Relaxed structures: AcHO2

In AcHO2, one Ac atom in 8 was replaced by Sc, La or Lu. All runs used one cell of 32 atoms, in which the atoms and the lattice relaxed.

AcHO2 (P21), relaxed in PBEsol:
{"group": "P2_1", "cell": {"a": 4.363, "b": 4.056, "c": 6.559, "beta": 103.44}, "sites": [["Ac", "2a", 0.1816, 0.9863, 0.3], ["H", "2a", 0.4561, 0.621, 0.0196], ["O", "2a", 0.2516, 0.4853, 0.52], ["O", "2a", 0.2916, 0.4628, 0.0403]]}

AcHO2 (P21), relaxed in r2SCAN:
{"group": "P2_1", "cell": {"a": 4.466, "b": 4.096, "c": 6.645, "beta": 104.69}, "sites": [["Ac", "2a", 0.1778, 0.9919, 0.3028], ["H", "2a", 0.4538, 0.6001, 0.0307], ["O", "2a", 0.2538, 0.4906, 0.5251], ["O", "2a", 0.2784, 0.4728, 0.0479]]}

AcHO2 (P21), relaxed in HISS:
{"group": "P2_1", "cell": {"a": 4.478, "b": 4.083, "c": 6.63, "beta": 105.18}, "sites": [["Ac", "2a", 0.1762, 0.9937, 0.304], ["H", "2a", 0.453, 0.5929, 0.0348], ["O", "2a", 0.2545, 0.4922, 0.5265], ["O", "2a", 0.2737, 0.4765, 0.0498]]}

Sc substituting for Ac in AcHO2 (P21), 1 in 8, relaxed in HSE06:
32
Lattice="-2.4685 4.1394 -6.3413 2.4805 4.074 6.2956 6.3013 0.044 -6.3201" pbc="T T T"
O 3.871 4.281 -9.485
Ac 1.682 4.123 -8.31
O 5.05 6.107 -6.755
H 4.248 6.637 -6.64
O -1.13 3.592 -6.221
H 3.827 4.562 -6.121
O 5.731 1.889 -6.049
H 4.871 2.324 -6.009
O 3.018 4.038 -6.046
H -0.721 4.423 -5.967
Ac 2.027 2.058 -4.451
Ac 6.449 6.115 -4.533
Ac 1.976 6.154 -4.528
Sc 6.331 2.031 -3.971
O -0.335 6.121 -3.466
O 4.311 2.042 -3.404
O 4.236 6.149 -3.422
O -0.208 2.028 -3.212
O 6.357 3.931 -3.126
O 1.938 4.126 -3.114
Ac -0.217 4.139 -1.958
Ac 4.168 4.119 -1.99
O 3.216 2.053 -0.478
O 3.41 6.096 -0.466
H 2.382 2.505 -0.275
H 2.595 6.637 -0.31
H 2.035 4.865 -0.045
O 1.228 4.362 0.135
O 5.556 4.018 0.274
H 6.428 4.358 0.506
O 4.411 4.041 3.197
Ac 2.271 4.017 4.376

Sc substituting for Ac in AcHO2 (P21), 1 in 8, relaxed in PBEsol:
32
Lattice="-2.4972 4.0838 -6.3475 2.5037 4.0376 6.316 6.0588 0.0294 -6.2125" pbc="T T T"
O 3.635 4.173 -9.431
Ac 1.5 4.029 -8.204
O 4.762 5.982 -6.607
H 4.045 6.661 -6.441
O -1.166 3.622 -6.235
H -0.694 4.479 -6.124
H 3.704 4.578 -6.134
O 5.345 1.836 -5.955
O 3.002 3.881 -6.027
H 4.57 2.447 -5.93
Ac 1.892 6.049 -4.477
Ac 1.963 2.002 -4.419
Ac 6.238 6.016 -4.443
Sc 6.114 1.973 -3.913
O -0.367 6.028 -3.41
O 4.154 1.986 -3.257
O 4.083 6.044 -3.295
O -0.25 1.976 -3.215
O 6.143 3.87 -3.069
O 1.848 4.049 -3.081
Ac -0.287 4.049 -1.922
Ac 4.008 4.035 -1.871
O 3.04 1.963 -0.348
O 3.261 5.987 -0.343
H 2.464 6.614 -0.19
H 2.274 2.568 -0.139
H 2.023 4.772 0
O 1.247 4.167 0.135
O 5.553 3.965 0.303
H 6.377 4.486 0.478
O 4.346 3.968 3.242
Ac 2.219 3.959 4.413

Sc substituting for Ac in AcHO2 (P21), 1 in 8, relaxed in r2SCAN:
32
Lattice="-2.4854 4.137 -6.3574 2.4966 4.0838 6.3198 6.2495 0.0374 -6.3035" pbc="T T T"
O 3.812 4.267 -9.492
Ac 1.629 4.113 -8.302
O 4.981 6.096 -6.729
H 4.196 6.659 -6.599
O -1.139 3.621 -6.224
O 5.664 1.9 -6.054
O 3.022 4.004 -6.051
H 3.803 4.578 -6.123
H 4.814 2.364 -5.997
H -0.706 4.46 -6.022
Ac 2.007 2.051 -4.456
Ac 1.946 6.147 -4.523
Ac 6.407 6.113 -4.513
Sc 6.297 2.024 -3.969
O -0.351 6.117 -3.458
O 4.278 2.034 -3.392
O 4.198 6.144 -3.4
O -0.226 2.02 -3.216
O 6.314 3.926 -3.114
O 1.91 4.12 -3.104
Ac 4.131 4.109 -1.963
Ac -0.244 4.12 -1.935
O 3.163 2.032 -0.455
O 3.384 6.094 -0.444
H 2.575 6.651 -0.281
H 2.353 2.53 -0.238
H 2.049 4.856 -0.022
O 1.252 4.326 0.15
O 5.569 4.024 0.288
H 6.43 4.391 0.538
O 4.4 4.038 3.223
Ac 2.259 4.023 4.411

La substituting for Ac in AcHO2 (P21), 1 in 8, relaxed in HSE06:
32
Lattice="-2.6195 4.0723 -6.4233 2.6198 4.0688 6.421 6.3027 0.002 -6.2847" pbc="T T T"
O 3.847 4.074 -9.383
Ac 1.623 4.051 -8.316
O 5.203 1.926 -6.55
O 5.155 6.005 -6.629
H 4.341 6.517 -6.527
H 4.39 2.437 -6.445
H -0.671 4.484 -6.163
O -1.49 3.978 -6.082
H 3.802 4.478 -6.117
O 2.984 3.969 -6.034
Ac 2.067 2.011 -4.422
Ac 2.051 6.081 -4.424
Ac 6.528 6.08 -4.368
La 6.52 2.011 -4.287
O -0.176 2.003 -3.357
O -0.203 6.073 -3.388
O 4.325 2.005 -3.325
O 4.299 6.076 -3.306
O 2 4.041 -3.004
O 6.467 4.005 -2.958
Ac -0.236 4.043 -1.946
Ac 4.242 4.042 -1.891
O 3.335 1.948 -0.292
O 3.329 6.003 -0.27
H 2.493 2.411 -0.179
H 2.507 6.503 -0.181
O 1.111 3.923 0.348
H 1.948 4.399 0.285
H 6.438 4.469 0.332
O 5.615 3.965 0.387
O 4.62 4.037 3.418
Ac 2.385 4.043 4.48

La substituting for Ac in AcHO2 (P21), 1 in 8, relaxed in PBEsol:
32
Lattice="-2.632 4.0376 -6.4249 2.6308 4.0385 6.4259 6.0687 -0.0018 -6.1807" pbc="T T T"
O 3.634 4.009 -9.326
Ac 1.448 3.986 -8.228
O 4.855 5.91 -6.487
O 4.918 1.864 -6.409
H 4.108 6.559 -6.363
H 4.167 2.505 -6.295
H -0.687 4.544 -6.231
O -1.432 3.895 -6.124
H 3.673 4.534 -6.127
O 2.924 3.887 -6.018
Ac 1.989 1.966 -4.403
Ac 1.974 6.002 -4.404
Ac 6.34 6.001 -4.293
La 6.33 1.967 -4.206
O -0.213 1.96 -3.309
O -0.239 5.997 -3.34
O 4.175 1.961 -3.221
O 4.15 5.999 -3.203
O 1.91 3.981 -2.996
O 6.267 3.947 -2.897
Ac -0.284 3.981 -1.91
Ac 4.079 3.98 -1.8
O 3.162 1.887 -0.203
O 3.143 5.903 -0.174
H 2.383 2.492 -0.059
H 2.394 6.549 -0.061
H 1.941 4.473 0.217
O 1.175 3.848 0.313
H 6.333 4.533 0.333
O 5.569 3.897 0.406
O 4.543 3.978 3.427
Ac 2.35 3.983 4.517

La substituting for Ac in AcHO2 (P21), 1 in 8, relaxed in r2SCAN:
32
Lattice="-2.6355 4.0799 -6.4483 2.6354 4.0758 6.4458 6.2649 0.0018 -6.2781" pbc="T T T"
O 3.804 4.074 -9.394
Ac 1.58 4.053 -8.321
O 5.097 6.01 -6.623
O 5.15 1.926 -6.545
H 4.292 6.545 -6.514
H 4.345 2.458 -6.431
H -0.677 4.514 -6.194
O -1.487 3.986 -6.105
H 3.785 4.502 -6.133
O 2.977 3.97 -6.045
Ac 2.055 2.009 -4.436
Ac 2.038 6.086 -4.438
Ac 6.506 6.085 -4.366
La 6.499 2.008 -4.283
O -0.187 2.001 -3.364
O -0.215 6.079 -3.396
O 4.303 2.003 -3.318
O 4.276 6.081 -3.298
O 1.983 4.043 -3.007
O 6.44 4.009 -2.944
Ac -0.252 4.043 -1.94
Ac 4.214 4.044 -1.871
O 3.304 1.945 -0.277
O 3.294 6.007 -0.254
H 2.47 2.43 -0.156
H 2.482 6.532 -0.159
O 1.13 3.922 0.347
H 1.96 4.42 0.281
H 6.44 4.493 0.344
O 5.624 3.968 0.401
O 4.62 4.039 3.44
Ac 2.385 4.045 4.509

Lu substituting for Ac in AcHO2 (P21), 1 in 8, relaxed in HSE06:
32
Lattice="-2.5679 4.0235 -6.3189 2.5511 4.128 6.391 6.2793 -0.068 -6.267" pbc="T T T"
O 3.839 4.119 -9.427
Ac 1.636 4.016 -8.268
O 5.08 5.95 -6.596
H 4.284 6.491 -6.486
O 5.382 1.714 -6.229
H 4.579 2.246 -6.174
O -1.241 3.6 -6.197
H -0.626 4.325 -6.053
H 3.805 4.489 -6.074
O 3.006 3.945 -6.007
Ac 2.049 2.045 -4.409
Ac 1.997 6.101 -4.389
Ac 6.443 6.086 -4.355
Lu 6.414 2.122 -4.118
O -0.296 6.107 -3.377
O -0.209 2.032 -3.27
O 4.319 2.052 -3.343
O 4.245 6.101 -3.27
O 1.932 4.075 -2.972
O 6.391 3.97 -2.942
Ac -0.274 4.086 -1.921
Ac 4.185 4.067 -1.853
O 3.261 1.978 -0.353
O 3.363 5.967 -0.268
H 2.377 2.34 -0.213
H 2.54 6.486 -0.169
O 5.606 3.964 0.373
H 6.449 4.434 0.443
O 0.956 3.828 0.486
H 1.84 4.203 0.544
O 4.526 4.105 3.323
Ac 2.337 4.097 4.462

Lu substituting for Ac in AcHO2 (P21), 1 in 8, relaxed in PBEsol:
32
Lattice="-2.5891 3.985 -6.3189 2.5659 4.1014 6.4017 6.0324 -0.082 -6.1548" pbc="T T T"
O 3.604 4.034 -9.361
Ac 1.446 3.936 -8.168
O 4.777 5.857 -6.437
H 4.047 6.529 -6.291
O -1.24 3.624 -6.204
O 5.08 1.708 -6.096
H -0.644 4.41 -6.148
H 3.666 4.502 -6.069
H 4.335 2.358 -6.048
O 2.957 3.804 -6
Ac 1.962 1.987 -4.38
Ac 1.902 6.015 -4.351
Ac 6.241 6.01 -4.263
Lu 6.21 2.062 -4.034
O -0.335 6.032 -3.316
O -0.253 1.986 -3.228
O 4.159 1.988 -3.22
O 4.082 6.014 -3.149
O 1.841 4.005 -2.957
O 6.176 3.91 -2.893
Ac -0.335 4.015 -1.875
Ac 4.016 3.985 -1.754
O 3.103 1.893 -0.255
H 2.273 2.412 -0.066
O 3.14 5.802 -0.132
H 2.397 6.479 -0.052
O 1.037 3.718 0.437
O 5.567 3.907 0.401
H 1.846 4.284 0.45
H 6.357 4.514 0.47
O 4.442 4.037 3.353
Ac 2.287 4.043 4.503

Lu substituting for Ac in AcHO2 (P21), 1 in 8, relaxed in r2SCAN:
32
Lattice="-2.5846 4.0265 -6.3372 2.5681 4.1275 6.4072 6.2366 -0.0663 -6.2501" pbc="T T T"
O 3.79 4.117 -9.431
Ac 1.589 4.011 -8.267
O 5.02 5.949 -6.579
H 4.234 6.512 -6.458
O 5.337 1.743 -6.217
O -1.257 3.654 -6.191
H 4.536 2.282 -6.141
H -0.629 4.382 -6.085
H 3.787 4.498 -6.077
O 2.998 3.934 -6.014
Ac 2.032 2.033 -4.421
Ac 1.973 6.09 -4.4
Ac 6.419 6.083 -4.35
Lu 6.392 2.108 -4.109
O -0.312 6.1 -3.385
O -0.224 2.022 -3.276
O 4.298 2.041 -3.342
O 4.219 6.093 -3.264
O 1.914 4.066 -2.971
O 6.36 3.955 -2.938
Ac -0.294 4.071 -1.908
Ac 4.156 4.055 -1.838
O 3.228 1.967 -0.343
O 3.314 5.955 -0.252
H 2.354 2.362 -0.188
H 2.507 6.504 -0.147
O 5.614 3.977 0.386
O 0.991 3.799 0.484
H 6.455 4.458 0.468
H 1.865 4.207 0.557
O 4.521 4.092 3.343
Ac 2.332 4.09 4.487

Lu substituting for Ac in AcHO2 (P21), 1 in 8, relaxed in HISS:
32
Lattice="-2.5713 4.0146 -6.3036 2.555 4.1188 6.3753 6.2744 -0.0674 -6.2461" pbc="T T T"
O 3.833 4.11 -9.395
Ac 1.629 4.006 -8.245
O 5.073 5.94 -6.576
H 4.276 6.469 -6.468
O 5.383 1.733 -6.224
O -1.245 3.611 -6.169
H 4.572 2.237 -6.149
O 2.998 3.951 -5.983
H -0.625 4.326 -6.034
H 3.801 4.476 -6.048
Ac 2.045 2.037 -4.401
Ac 1.992 6.081 -4.379
Ac 6.444 6.069 -4.342
Lu 6.418 2.113 -4.108
O -0.3 6.089 -3.374
O -0.21 2.022 -3.266
O 4.32 2.045 -3.348
O 4.242 6.084 -3.267
O 1.93 4.061 -2.955
O 6.39 3.954 -2.927
Ac -0.278 4.068 -1.905
Ac 4.183 4.054 -1.847
O 3.255 1.976 -0.355
O 3.359 5.965 -0.275
H 2.373 2.331 -0.219
H 2.537 6.471 -0.172
O 5.602 3.971 0.381
O 0.965 3.826 0.493
H 1.849 4.184 0.55
H 6.449 4.42 0.456
O 4.527 4.092 3.322
Ac 2.338 4.084 4.457
